Relaxed structures: AgGaP2S6

In AgGaP2S6, a fraction x of the S atoms was replaced by Se. Every composition used one cell of 10 atoms with 6 of these sites, and the atoms and the lattice relaxed.

AgGaP2S6 (C2), relaxed in r2SCAN+D3(BJ) (our DFT code):
{"group": "C2", "cell": {"a": 6.036, "b": 10.463, "c": 6.759, "beta": 106.82}, "sites": [["Ag", "2a", 0, 0.998, 0], ["Ga", "2a", 0, 0.6637, 0], ["P", "4c", 0.0557, 0.3313, 0.1711], ["S", "4c", 0.2176, 0.5015, 0.2545], ["S", "4c", 0.2311, 0.6777, 0.7486], ["S", "4c", 0.2427, 0.3141, 0.7487]]}

AgGaP2S6 (C2), relaxed in LDA (GPAW):
{"group": "C2", "cell": {"a": 5.948, "b": 10.311, "c": 6.591, "beta": 106.91}, "sites": [["Ag", "2a", 0, 0.998, 0], ["Ga", "2a", 0, 0.6636, 0], ["P", "4c", 0.0569, 0.3312, 0.1754], ["S", "4c", 0.2254, 0.5034, 0.2592], ["S", "4c", 0.2301, 0.6735, 0.7434], ["S", "4c", 0.2475, 0.3166, 0.7437]]}

AgGaP2S6 (C2), relaxed in HSE06+D3(BJ) (our DFT code):
{"group": "C2", "cell": {"a": 5.983, "b": 10.377, "c": 6.601, "beta": 107.07}, "sites": [["Ag", "2a", 0, 0.998, 0], ["Ga", "2a", 0, 0.6633, 0], ["P", "4c", 0.0566, 0.3314, 0.174], ["S", "4c", 0.219, 0.5023, 0.2609], ["S", "4c", 0.2284, 0.6774, 0.7437], ["S", "4c", 0.2424, 0.3137, 0.7439]]}

AgGaP2S6 (C2), relaxed in optB88-vdW (CP2K):
{"group": "C2", "cell": {"a": 6.11, "b": 10.592, "c": 6.806, "beta": 106.95}, "sites": [["Ag", "2a", 0, 0.9987, 0], ["Ga", "2a", 0, 0.6629, 0], ["P", "4c", 0.0557, 0.3313, 0.1728], ["S", "4c", 0.2182, 0.5012, 0.2592], ["S", "4c", 0.2305, 0.6779, 0.7443], ["S", "4c", 0.2423, 0.3143, 0.7461]]}

AgGaP2Se2S4 (P1), relaxed in rVV10 (our DFT code):
10
Lattice="3.1358 -5.4279 -0.0416 3.1306 5.4249 0.0246 -2.0714 0.0418 6.6096" pbc="T T T"
Ga 3.129 1.766 0.01
Ag 3.125 5.417 0.029
P 3.102 -1.895 1.11
S 1.118 -2.025 1.645
S 1.129 1.912 1.664
Se 4.004 0.059 1.775
Se 3.178 -1.964 4.853
S 0.215 0.038 4.918
S 3.034 2.001 4.92
P 1.01 -1.782 5.448

AgGaP2Se2S4 (P1), relaxed in HSE06+D3(BJ) (our DFT code):
10
Lattice="3.0521 -5.2916 -0.0114 3.0321 5.2799 0.0078 -1.9974 0.0158 6.3982" pbc="T T T"
Ga 3.043 1.718 0.007
Ag 3.024 5.265 0.008
P 3.025 -1.841 1.093
S 1.075 -1.985 1.612
S 1.119 1.857 1.602
Se 3.892 0.058 1.743
Se 3.094 -1.957 4.693
S 0.221 0.03 4.766
S 2.932 1.908 4.768
P 0.999 -1.761 5.289

AgGaP2Se4S2 (C2), relaxed in rVV10 (our DFT code):
{"group": "C2", "cell": {"a": 6.365, "b": 11.064, "c": 7.018, "beta": 107.23}, "sites": [["Ag", "2a", 0, 0.9982, 0], ["Ga", "2a", 0, 0.6631, 0], ["P", "4c", 0.0603, 0.3264, 0.1701], ["S", "4c", 0.2371, 0.6787, 0.7516], ["Se", "4c", 0.2271, 0.5055, 0.2642], ["Se", "4c", 0.2491, 0.3142, 0.7389]]}

AgGaP2Se4S2 (C2), relaxed in LDA (GPAW):
{"group": "C2", "cell": {"a": 6.144, "b": 10.695, "c": 6.778, "beta": 106.73}, "sites": [["Ag", "2a", 0, 0.9982, 0], ["Ga", "2a", 0, 0.6643, 0], ["P", "4c", 0.0612, 0.3269, 0.1714], ["S", "4c", 0.235, 0.6737, 0.7538], ["Se", "4c", 0.2329, 0.5079, 0.2633], ["Se", "4c", 0.2466, 0.8158, 0.2642]]}

AgGaP2Se4S2 (C2), relaxed in HSE06+D3(BJ) (our DFT code):
{"group": "C2", "cell": {"a": 6.172, "b": 10.765, "c": 6.769, "beta": 107.01}, "sites": [["Ag", "2a", 0, 0.998, 0], ["Ga", "2a", 0, 0.6634, 0], ["P", "4c", 0.0602, 0.3273, 0.1706], ["S", "4c", 0.2337, 0.6779, 0.7518], ["Se", "4c", 0.2268, 0.5061, 0.2666], ["Se", "4c", 0.2493, 0.3135, 0.7363]]}

AgGaP2Se4S2 (C2), relaxed in optB88-vdW (CP2K):
{"group": "C2", "cell": {"a": 6.346, "b": 11.037, "c": 7.05, "beta": 106.99}, "sites": [["Ag", "2a", 0, 0.9993, 0], ["Ga", "2a", 0, 0.6638, 0], ["P", "4c", 0.0605, 0.3262, 0.1683], ["S", "4c", 0.2363, 0.6784, 0.7541], ["Se", "4c", 0.2263, 0.5058, 0.262], ["Se", "4c", 0.2493, 0.3136, 0.7398]]}

AgGaP2Se5S (P1), relaxed in rVV10 (our DFT code):
10
Lattice="3.249 -5.592 0.0266 3.1792 5.5519 -0.029 -2.1087 -0.021 6.7361" pbc="T T T"
P 3.225 -1.907 1.163
Se 1.063 -2.064 1.744
Se 1.196 1.902 1.744
Se 4.134 0.051 1.764
Se 3.249 -2.121 4.989
Se 0.22 0.002 4.954
S 3.137 1.949 5.063
P 1.091 -1.97 5.615
Ag 4.304 -0.075 6.672
Ga 1.096 1.78 6.707

AgGaP2Se5S (P1), relaxed in HSE06+D3(BJ) (our DFT code):
10
Lattice="3.1455 -5.4337 0.0244 3.0856 5.3993 -0.0174 -2.0341 -0.0144 6.5027" pbc="T T T"
P 3.128 -1.847 1.132
Se 1.024 -1.998 1.699
Se 4.014 0.056 1.727
Se 1.167 1.846 1.691
Se 3.157 -2.074 4.807
Se 0.232 0.02 4.775
S 3.021 1.899 4.897
P 1.066 -1.9 5.423
Ag 4.183 -0.065 6.42
Ga 1.086 1.738 6.492

AgGaP2Se6 (C2), relaxed in rVV10 (our DFT code):
{"group": "C2", "cell": {"a": 6.482, "b": 11.237, "c": 7.086, "beta": 106.91}, "sites": [["Ag", "2a", 0, 0.9985, 0], ["Ga", "2a", 0, 0.6637, 0], ["P", "4c", 0.053, 0.3313, 0.1688], ["Se", "4c", 0.2236, 0.5047, 0.2622], ["Se", "4c", 0.2294, 0.6725, 0.7425], ["Se", "4c", 0.2483, 0.8159, 0.257]]}

AgGaP2Se6 (C2), relaxed in LDA (GPAW):
{"group": "C2", "cell": {"a": 6.256, "b": 10.85, "c": 6.861, "beta": 106.82}, "sites": [["Ag", "2a", 0, 0.998, 0], ["Ga", "2a", 0, 0.6639, 0], ["P", "4c", 0.0538, 0.3312, 0.17], ["Se", "4c", 0.228, 0.6687, 0.7425], ["Se", "4c", 0.2295, 0.5074, 0.2609], ["Se", "4c", 0.2428, 0.8173, 0.258]]}

AgGaP2Se6 (C2), relaxed in HSE06+D3(BJ) (our DFT code):
{"group": "C2", "cell": {"a": 6.286, "b": 10.911, "c": 6.845, "beta": 107.0}, "sites": [["Ag", "2a", 0, 0.9979, 0], ["Ga", "2a", 0, 0.6635, 0], ["P", "4c", 0.0537, 0.3315, 0.1692], ["Se", "4c", 0.2244, 0.5056, 0.264], ["Se", "4c", 0.2274, 0.6726, 0.7416], ["Se", "4c", 0.2487, 0.8151, 0.2591]]}
